Relaxed structures from a DFT study of the ligand transfer F* + Si(CH3)4 → CH3* + SiF(CH3)3, which hands CH3 to a top Mg atom (originally bonded to 5 F) on MgF2(110)

They can include metastable forms and reference structures, such as a clean host or a free molecule. Learned potentials proposed many of the starting structures, and made any amorphous part.

A slab (C4F96H12Mg48Si), relaxed in r2SCAN+rVV10 with the first 40 atoms held:
161
Lattice="13.0206 0 0 6.5103 12.1487 0 0 0 27.5" pbc="T T F"
F 0.002 -0.001 6
F 6.512 -0.001 6
F 6.512 3.036 6
F 13.023 3.036 6
F 6.512 6.074 6
F 13.022 6.073 6
F 6.512 9.111 6
F 13.022 9.111 6
Mg 6.51 1.518 7.135
Mg 13.02 1.518 7.135
Mg 6.51 4.555 7.135
Mg 13.02 4.555 7.135
Mg 6.51 7.592 7.135
Mg 13.02 7.592 7.135
Mg 6.51 10.629 7.135
Mg 13.02 10.629 7.135
F 2.028 1.517 7.167
F 4.482 1.518 7.162
F 8.538 1.517 7.167
F 10.992 1.518 7.162
F 4.481 4.555 7.162
F 8.538 4.554 7.167
F 10.992 4.554 7.162
F 15.048 4.555 7.167
F 4.481 7.592 7.162
F 8.538 7.591 7.167
F 10.992 7.591 7.162
F 15.048 7.592 7.167
F 8.538 10.629 7.167
F 10.992 10.629 7.162
F 15.048 10.629 7.167
F 17.503 10.629 7.162
Mg 3.255 -0.001 7.346
Mg 9.765 -0.001 7.346
Mg 3.255 3.036 7.346
Mg 9.765 3.036 7.346
Mg 3.255 6.074 7.346
Mg 9.765 6.073 7.346
Mg 9.765 9.11 7.346
Mg 16.275 9.111 7.346
F 6.508 0 8.55
F 13.019 0 8.549
F 6.508 3.037 8.55
F 13.019 3.036 8.55
F 6.508 6.073 8.55
F 13.019 6.073 8.55
F 6.509 9.111 8.549
F 13.019 9.11 8.549
F 3.256 0.004 9.257
F 9.767 0.002 9.257
F 3.256 3.043 9.267
F 9.767 3.036 9.258
F 3.256 6.067 9.267
F 9.767 6.073 9.258
F 9.767 9.108 9.257
F 16.277 9.106 9.257
F 1.295 1.517 10.538
Mg 3.255 1.523 10.543
F 5.215 1.516 10.539
F 7.811 1.516 10.528
Mg 9.766 1.519 10.53
F 11.72 1.517 10.529
Mg 6.511 3.035 10.53
Mg 13.02 3.035 10.53
F 5.217 4.555 10.549
F 7.812 4.555 10.527
Mg 9.766 4.555 10.528
F 11.72 4.555 10.528
F 14.314 4.555 10.548
Mg 6.511 6.074 10.53
Mg 13.02 6.074 10.529
F 5.215 7.593 10.539
F 7.811 7.594 10.528
Mg 9.766 7.591 10.53
F 11.72 7.593 10.529
F 14.315 7.593 10.538
Mg 16.276 7.587 10.543
Mg 6.51 9.112 10.532
Mg 13.021 9.111 10.531
F 7.809 10.628 10.528
Mg 9.766 10.626 10.522
F 11.722 10.628 10.529
F 14.319 10.63 10.528
Mg 16.276 10.632 10.522
F 18.233 10.63 10.529
Mg 6.51 12.147 10.532
Mg 13.021 12.147 10.532
Mg 3.255 4.555 10.571
F 9.765 0.003 11.807
F 3.256 3.022 11.827
F 9.765 3.039 11.81
F 9.765 6.071 11.81
F 16.276 6.087 11.827
F 9.765 9.106 11.807
F 16.276 9.129 11.793
F 9.765 12.13 11.793
F 6.55 3.03 12.514
F 12.981 3.03 12.513
F 6.55 6.08 12.514
F 12.981 6.079 12.513
F 6.527 9.118 12.518
F 13.004 9.118 12.517
F 13.038 12.141 12.518
F 19.514 12.141 12.517
Mg 9.765 0.004 13.718
Mg 9.766 3.039 13.719
Mg 9.766 6.071 13.719
Mg 9.765 9.106 13.718
Mg 16.276 9.12 13.698
Mg 9.765 12.139 13.698
F 2.015 1.487 13.841
F 4.494 1.487 13.845
Mg 3.256 3.025 13.771
F 4.497 4.555 13.817
F 15.034 4.554 13.814
Mg 16.276 6.083 13.771
F 4.494 7.622 13.845
F 15.036 7.622 13.841
Mg 6.507 1.514 13.921
F 8.538 1.524 13.921
F 10.993 1.524 13.921
Mg 13.024 1.515 13.919
Mg 6.503 4.555 13.901
F 8.537 4.555 13.927
F 10.995 4.555 13.927
Mg 13.028 4.555 13.898
Mg 6.507 7.595 13.92
F 8.538 7.586 13.921
F 10.993 7.585 13.92
Mg 13.024 7.595 13.919
Mg 6.51 10.629 13.936
F 8.538 10.622 13.908
F 10.993 10.622 13.908
Mg 13.021 10.629 13.935
F 15.048 10.637 13.907
F 17.503 10.637 13.908
F 0.004 0.004 15.072
F 6.508 0.003 15.073
F 6.46 3.042 15.064
F 13.072 3.044 15.064
F 6.46 6.067 15.064
F 13.072 6.066 15.063
F 6.507 9.106 15.073
F 13.024 9.105 15.072
H 2.323 3.045 15.854
H 4.181 3.057 15.874
H 4.171 6.059 15.875
H 15.334 6.06 15.854
C 3.246 3.044 16.449
C 16.256 6.065 16.449
H 3.244 2.109 17.013
H 16.248 6.999 17.015
Si 3.213 4.554 17.575
H 13.791 4.548 17.882
H 5.638 4.56 18.016
C 14.651 4.548 18.556
C 4.741 4.561 18.64
H 14.578 3.664 19.193
H 14.575 5.429 19.198
H 4.781 3.682 19.287
H 4.778 5.446 19.278

A slab (C4F96H12Mg48Si), relaxed in r2SCAN+rVV10 with the first 40 atoms held:
161
Lattice="13.0206 0 0 6.5103 12.1487 0 0 0 27.5" pbc="T T F"
F 0.002 -0.001 6
F 6.512 -0.001 6
F 6.512 3.036 6
F 13.023 3.036 6
F 6.512 6.074 6
F 13.022 6.073 6
F 6.512 9.111 6
F 13.022 9.111 6
Mg 6.51 1.518 7.135
Mg 13.02 1.518 7.135
Mg 6.51 4.555 7.135
Mg 13.02 4.555 7.135
Mg 6.51 7.592 7.135
Mg 13.02 7.592 7.135
Mg 6.51 10.629 7.135
Mg 13.02 10.629 7.135
F 2.028 1.517 7.167
F 4.482 1.518 7.162
F 8.538 1.517 7.167
F 10.992 1.518 7.162
F 4.481 4.555 7.162
F 8.538 4.554 7.167
F 10.992 4.554 7.162
F 15.048 4.555 7.167
F 4.481 7.592 7.162
F 8.538 7.591 7.167
F 10.992 7.591 7.162
F 15.048 7.592 7.167
F 8.538 10.629 7.167
F 10.992 10.629 7.162
F 15.048 10.629 7.167
F 17.503 10.629 7.162
Mg 3.255 -0.001 7.346
Mg 9.765 -0.001 7.346
Mg 3.255 3.036 7.346
Mg 9.765 3.036 7.346
Mg 3.255 6.074 7.346
Mg 9.765 6.073 7.346
Mg 9.765 9.11 7.346
Mg 16.275 9.111 7.346
F 6.508 0 8.55
F 13.019 0 8.55
F 6.508 6.073 8.55
F 13.018 6.073 8.55
F 6.509 9.11 8.55
F 13.018 9.11 8.55
F 6.508 3.037 8.55
F 13.019 3.037 8.55
F 3.257 0.004 9.257
F 9.768 0.002 9.257
F 3.257 3.043 9.267
F 9.767 3.036 9.259
F 3.257 6.066 9.267
F 9.767 6.073 9.259
F 9.768 9.107 9.257
F 16.278 9.106 9.257
F 1.296 1.516 10.538
Mg 3.256 1.522 10.543
F 5.216 1.517 10.542
F 7.812 1.517 10.527
Mg 9.766 1.519 10.531
F 11.721 1.517 10.531
Mg 6.512 3.035 10.53
Mg 13.021 3.036 10.53
F 7.812 4.555 10.526
Mg 9.766 4.555 10.528
F 11.72 4.555 10.53
F 14.315 4.555 10.548
Mg 6.512 6.074 10.53
Mg 13.02 6.074 10.53
F 5.216 7.593 10.541
F 7.812 7.593 10.528
Mg 9.766 7.59 10.531
F 11.72 7.593 10.531
F 14.317 7.593 10.538
Mg 16.277 7.588 10.543
Mg 6.511 9.111 10.532
Mg 13.021 9.112 10.532
F 7.81 10.628 10.527
Mg 9.766 10.626 10.522
F 11.723 10.628 10.531
F 14.32 10.63 10.527
Mg 16.276 10.632 10.522
F 18.233 10.63 10.531
Mg 6.511 12.147 10.531
Mg 13.021 12.147 10.532
Mg 3.256 4.555 10.571
F 5.217 4.555 10.552
F 9.765 0.003 11.807
F 3.254 3.022 11.827
F 9.765 3.039 11.81
F 9.765 6.07 11.81
F 16.275 6.087 11.827
F 9.765 9.106 11.807
F 16.275 9.129 11.793
F 9.765 12.13 11.793
F 6.554 3.03 12.514
F 12.984 3.031 12.514
F 6.553 6.079 12.514
F 12.984 6.079 12.515
F 6.531 9.118 12.517
F 13.008 9.118 12.517
F 13.041 12.14 12.517
F 19.517 12.14 12.517
Mg 9.768 0.004 13.718
Mg 9.767 3.039 13.719
Mg 9.768 6.071 13.719
Mg 9.767 9.106 13.718
Mg 16.277 9.12 13.698
Mg 9.768 12.138 13.698
F 2.018 1.487 13.847
F 4.497 1.488 13.841
Mg 3.255 3.026 13.77
F 4.499 4.554 13.813
F 15.036 4.555 13.82
Mg 16.277 6.084 13.77
F 4.497 7.622 13.841
F 15.039 7.622 13.848
Mg 6.509 1.515 13.919
F 8.54 1.524 13.924
F 10.995 1.524 13.92
Mg 13.026 1.514 13.919
Mg 6.505 4.555 13.898
F 8.538 4.555 13.928
F 10.997 4.555 13.928
Mg 13.029 4.555 13.903
Mg 6.509 7.595 13.919
F 8.54 7.585 13.923
F 10.995 7.586 13.92
Mg 13.026 7.595 13.92
Mg 6.512 10.628 13.935
F 8.54 10.622 13.911
F 10.995 10.621 13.907
Mg 13.023 10.629 13.935
F 15.051 10.637 13.911
F 17.505 10.636 13.907
F 0.003 0.003 15.072
F 6.507 0.004 15.072
F 6.461 3.044 15.064
F 13.073 3.041 15.064
F 6.46 6.066 15.064
F 13.072 6.068 15.065
F 6.508 9.105 15.072
F 13.024 9.106 15.073
H 4.188 6.059 15.848
H 4.186 3.044 15.852
H 2.329 3.064 15.877
H 15.352 6.044 15.877
C 3.266 3.046 16.449
C 3.269 6.06 16.448
H 3.264 2.11 17.013
H 16.292 6.997 17.01
Si 3.309 4.554 17.578
H 5.76 4.54 17.825
H 14.188 3.692 18.497
C 4.916 4.553 18.52
H 14.215 5.448 18.532
C 14.824 4.557 18.694
H 5.012 5.441 19.149
H 4.999 3.677 19.167
H 15.105 4.532 19.749

A slab (C4F96H12Mg48Si), relaxed in r2SCAN+rVV10 with the first 40 atoms held:
161
Lattice="13.0206 0 0 6.5103 12.1487 0 0 0 27.5" pbc="T T F"
F 0.002 -0.001 6
F 6.512 -0.001 6
F 6.512 3.036 6
F 13.023 3.036 6
F 6.512 6.074 6
F 13.022 6.073 6
F 6.512 9.111 6
F 13.022 9.111 6
Mg 6.51 1.518 7.135
Mg 13.02 1.518 7.135
Mg 6.51 4.555 7.135
Mg 13.02 4.555 7.135
Mg 6.51 7.592 7.135
Mg 13.02 7.592 7.135
Mg 6.51 10.629 7.135
Mg 13.02 10.629 7.135
F 2.028 1.517 7.167
F 4.482 1.518 7.162
F 8.538 1.517 7.167
F 10.992 1.518 7.162
F 4.481 4.555 7.162
F 8.538 4.554 7.167
F 10.992 4.554 7.162
F 15.048 4.555 7.167
F 4.481 7.592 7.162
F 8.538 7.591 7.167
F 10.992 7.591 7.162
F 15.048 7.592 7.167
F 8.538 10.629 7.167
F 10.992 10.629 7.162
F 15.048 10.629 7.167
F 17.503 10.629 7.162
Mg 3.255 -0.001 7.346
Mg 9.765 -0.001 7.346
Mg 3.255 3.036 7.346
Mg 9.765 3.036 7.346
Mg 3.255 6.074 7.346
Mg 9.765 6.073 7.346
Mg 9.765 9.11 7.346
Mg 16.275 9.111 7.346
F -0.001 -0.001 8.55
F 6.508 -0.001 8.55
F 6.508 3.036 8.55
F 13.019 3.036 8.55
F 6.508 6.073 8.55
F 13.019 6.073 8.549
F 6.508 9.111 8.55
F 13.019 9.111 8.55
F 3.255 0.006 9.267
F 9.765 -0.001 9.258
F 3.255 3.029 9.267
F 9.766 3.036 9.258
F 3.255 6.068 9.257
F 9.765 6.07 9.257
F 9.765 9.115 9.257
F 16.276 9.114 9.257
F 1.293 1.518 10.549
F 5.216 1.518 10.548
F 7.811 1.518 10.528
Mg 9.765 1.518 10.528
F 11.718 1.518 10.527
Mg 6.51 3.037 10.53
Mg 13.019 3.037 10.529
Mg 3.254 4.55 10.543
F 5.214 4.556 10.539
F 7.81 4.556 10.529
Mg 9.764 4.553 10.531
F 11.719 4.556 10.529
F 14.315 4.556 10.539
Mg 6.509 6.074 10.532
Mg 13.019 6.074 10.531
F 5.211 7.593 10.528
F 7.808 7.591 10.529
Mg 9.765 7.589 10.522
F 11.721 7.591 10.528
F 14.318 7.593 10.529
Mg 16.275 7.595 10.522
Mg 6.509 9.11 10.532
Mg 13.019 9.11 10.532
F 7.805 10.628 10.539
Mg 9.765 10.634 10.543
F 11.724 10.628 10.538
F 14.321 10.628 10.529
Mg 16.275 10.631 10.53
F 18.229 10.628 10.529
Mg 6.509 12.147 10.529
Mg 13.02 12.147 10.53
Mg 3.255 1.517 10.571
F 9.765 0.002 11.81
F 3.256 3.05 11.827
F 9.765 3.034 11.81
F 9.765 6.069 11.808
F 16.276 6.092 11.792
F 9.766 9.093 11.794
F 16.275 9.115 11.807
F 9.766 12.134 11.827
F 6.547 3.042 12.514
F 12.978 3.042 12.513
F 6.525 6.081 12.517
F 13 6.081 12.517
F 6.491 9.104 12.517
F 13.033 9.104 12.518
F 13.057 12.141 12.514
F 19.488 12.142 12.514
Mg 9.764 0.002 13.719
Mg 9.764 3.034 13.719
Mg 9.764 6.069 13.718
Mg 16.274 6.083 13.697
Mg 9.763 9.102 13.7
Mg 16.274 9.116 13.718
F 2.011 1.518 13.812
F 4.495 1.517 13.819
Mg 3.255 3.046 13.772
F 4.493 4.585 13.846
F 15.034 4.585 13.837
F 8.523 10.6 13.839
Mg 9.765 12.138 13.77
Mg 6.501 1.518 13.901
F 8.535 1.518 13.925
F 10.993 1.518 13.927
Mg 13.027 1.517 13.899
F 8.536 4.549 13.92
F 10.992 4.548 13.921
Mg 6.505 4.558 13.92
Mg 13.023 4.558 13.918
F 4.481 7.6 13.908
Mg 6.508 7.592 13.935
F 8.536 7.585 13.907
F 10.991 7.585 13.91
Mg 13.019 7.592 13.935
F 15.047 7.599 13.905
Mg 6.512 10.627 13.919
F 11.002 10.6 13.85
Mg 13.015 10.626 13.921
F 15.046 10.636 13.92
F 17.502 10.636 13.921
F 0.049 0.006 15.064
F 6.46 0.006 15.064
F 6.46 3.03 15.064
F 13.072 3.029 15.064
F 6.506 6.069 15.073
F 13.025 6.068 15.072
F 6.513 9.116 15.072
F 13.018 9.114 15.073
H 2.323 3.046 15.837
H 8.818 12.143 15.85
H 4.164 0.03 15.888
H 4.18 2.999 15.877
C 3.239 3.032 16.441
C 3.224 0.011 16.454
H 3.249 3.969 17.002
H 9.738 11.228 17.025
Si 3.154 1.526 17.572
H 13.722 1.544 17.754
H 5.556 1.528 18.138
C 1.525 1.54 18.473
C 4.627 1.524 18.713
H 1.411 0.66 19.11
H 1.423 2.425 19.105
H 4.633 0.639 19.352
H 4.628 2.403 19.362

A slab (CF95H3Mg48), relaxed in r2SCAN+rVV10 with the first 40 atoms held:
147
Lattice="13.0206 0 0 6.5103 12.1487 0 0 0 27.5" pbc="T T F"
F 0.002 -0.001 6
F 6.512 -0.001 6
F 6.512 3.036 6
F 13.023 3.036 6
F 6.512 6.074 6
F 13.022 6.073 6
F 6.512 9.111 6
F 13.022 9.111 6
Mg 6.51 1.518 7.135
Mg 13.02 1.518 7.135
Mg 6.51 4.555 7.135
Mg 13.02 4.555 7.135
Mg 6.51 7.592 7.135
Mg 13.02 7.592 7.135
Mg 6.51 10.629 7.135
Mg 13.02 10.629 7.135
F 2.028 1.517 7.167
F 4.482 1.518 7.162
F 8.538 1.517 7.167
F 10.992 1.518 7.162
F 4.481 4.555 7.162
F 8.538 4.554 7.167
F 10.992 4.554 7.162
F 15.048 4.555 7.167
F 4.481 7.592 7.162
F 8.538 7.591 7.167
F 10.992 7.591 7.162
F 15.048 7.592 7.167
F 8.538 10.629 7.167
F 10.992 10.629 7.162
F 15.048 10.629 7.167
F 17.503 10.629 7.162
Mg 3.255 -0.001 7.346
Mg 9.765 -0.001 7.346
Mg 3.255 3.036 7.346
Mg 9.765 3.036 7.346
Mg 3.255 6.074 7.346
Mg 9.765 6.073 7.346
Mg 9.765 9.11 7.346
Mg 16.275 9.111 7.346
F 13.017 9.112 8.55
F 6.508 0 8.554
F 6.507 3.036 8.555
F 13.018 3.036 8.551
F 6.508 6.072 8.554
F 13.018 6.073 8.551
F 6.507 9.11 8.551
F 19.529 12.147 8.551
F 9.769 -0.001 9.259
F 3.26 3.037 9.258
F 9.771 3.036 9.258
F 3.261 6.073 9.258
F 9.768 6.072 9.258
F 9.771 9.111 9.258
F 16.28 9.112 9.258
F 9.77 12.147 9.259
Mg 6.513 0.003 10.542
F 1.3 1.517 10.528
Mg 3.257 1.517 10.53
F 5.213 1.521 10.543
F 7.812 1.522 10.534
Mg 9.768 1.518 10.531
F 11.725 1.517 10.538
Mg 6.512 3.036 10.544
Mg 13.023 3.036 10.534
F 7.812 4.55 10.537
Mg 3.257 4.555 10.532
F 5.213 4.551 10.546
Mg 9.768 4.554 10.532
F 11.725 4.555 10.538
F 14.321 4.554 10.528
Mg 6.513 6.07 10.542
Mg 13.024 6.074 10.534
F 5.213 7.589 10.539
F 7.811 7.59 10.531
Mg 9.767 7.592 10.53
F 11.724 7.592 10.535
F 14.321 7.594 10.526
Mg 16.277 7.593 10.531
Mg 6.512 9.109 10.533
Mg 13.022 9.112 10.53
F 7.811 10.628 10.529
Mg 9.767 10.629 10.533
F 11.724 10.632 10.541
F 14.321 10.631 10.532
Mg 16.277 10.63 10.534
F 18.234 10.629 10.537
Mg 6.513 12.146 10.534
F 3.251 0.001 11.807
F 9.762 0.001 11.807
F 3.25 3.034 11.805
F 9.769 3.034 11.806
F 9.768 6.074 11.803
F 16.266 6.075 11.803
F 9.764 9.11 11.806
F 16.276 9.111 11.806
F 6.525 0.015 12.525
F 6.521 3.03 12.547
F 13.03 3.036 12.518
F 6.526 6.061 12.523
F 13.032 6.074 12.517
F 6.518 9.108 12.515
F 13.028 9.11 12.512
F 6.522 12.146 12.517
Mg 9.766 -0.001 13.718
Mg 3.256 3.037 13.714
Mg 9.782 3.038 13.716
Mg 9.769 6.076 13.713
Mg 16.274 6.076 13.713
Mg 9.77 9.11 13.718
Mg 16.282 9.111 13.718
Mg 9.766 12.147 13.719
F 2.031 1.519 13.905
F 4.481 1.518 13.909
F 8.549 1.525 13.931
F 11.001 1.514 13.89
Mg 13.026 1.515 13.932
F 4.48 4.561 13.869
F 8.551 4.554 13.896
F 11.001 4.559 13.896
Mg 13.026 4.555 13.935
F 15.051 4.554 13.912
F 4.485 7.59 13.89
Mg 6.513 7.581 13.925
F 8.543 7.592 13.906
F 10.997 7.592 13.893
Mg 13.024 7.594 13.931
F 15.051 7.596 13.907
Mg 6.514 10.624 13.932
F 8.542 10.627 13.909
F 10.995 10.63 13.886
Mg 13.024 10.631 13.916
F 15.053 10.628 13.902
F 17.507 10.631 13.895
Mg 6.514 1.555 13.981
Mg 6.514 4.515 13.969
F 13.009 3.034 15.068
F 6.508 6.07 15.069
F 13.022 6.076 15.069
F 6.503 9.102 15.063
F 13.015 9.116 15.06
F 6.513 12.144 15.068
F 13.02 12.132 15.067
C 6.486 3.057 15.665
H 5.565 3.454 16.114
H 7.279 3.663 16.123
H 6.606 2.086 16.162
